Relaxed point defects in Y2Lu3Ge3 (P63/mcm)

Each is one defect in a periodic cell, named by the atoms that it adds and removes. Nearby atoms may have rearranged, and its site needn't be the most stable one. Unless it was free, the lattice is the bulk crystal's, which may come from another functional.

One interstitial N atom (Ge18Lu18NY12), relaxed in r2SCAN with the lattice free:
49
Lattice="8.3121 0 6.3633 -4.1561 7.1985 6.3633 -4.1561 -7.1985 6.3633" pbc="T T T"
Lu 0.991 -1.712 4.72
Lu -1.974 0 4.72
Lu 0.991 1.712 4.72
Ge -1.625 -2.82 4.816
Ge 3.259 0 4.816
Ge -1.625 2.82 4.816
Lu -3.199 -5.547 4.927
Lu 6.407 0 4.927
Lu -3.199 5.546 4.927
Y -4.153 -2.33 6.358
Y -4.153 2.33 6.358
Ge -2.512 -4.355 7.928
Ge 5.032 0 7.928
Ge -2.512 4.355 7.928
Ge 1.634 -2.825 8.01
Lu -0.998 -1.733 7.972
Ge -3.259 0 8.01
Lu 2.004 0 7.972
Lu -0.998 1.733 7.972
Ge 1.634 2.824 8.01
Y 0.003 -4.879 9.54
Y -4.223 -2.44 9.54
Y 4.228 -2.44 9.54
Y -4.223 2.439 9.54
Y 4.228 2.439 9.54
Y 0.003 4.879 9.54
Ge -1.628 -2.825 11.069
Lu 1.003 -1.733 11.108
Lu -1.998 0 11.108
Ge 3.264 0 11.069
Lu 1.003 1.733 11.108
Ge -1.628 2.824 11.069
Ge 2.517 -4.355 11.152
Ge -5.026 0 11.152
Ge 2.517 4.355 11.152
Y -0.058 -4.764 12.721
Y -4.093 -2.435 12.721
N -8.309 0 12.721
Y -4.093 2.434 12.721
Y -0.058 4.764 12.721
Lu 3.205 -5.547 14.152
Lu -6.402 0 14.152
Lu 3.205 5.546 14.152
Ge 1.631 -2.82 14.264
Ge -3.253 0 14.264
Ge 1.631 2.82 14.264
Lu -0.986 -1.712 14.359
Lu 1.98 0 14.359
Lu -0.986 1.712 14.359
